Relaxed crystal structures

Al2CTe (I-42d), relaxed in r2SCANh:
{"group": "I-42d", "cell": {"a": 5.443, "c": 10.022}, "sites": [["Al", "8d", 0.1353, 0.25, 0.125], ["C", "4a", 0, 0, 0], ["Te", "4b", 0, 0, 0.5]]}
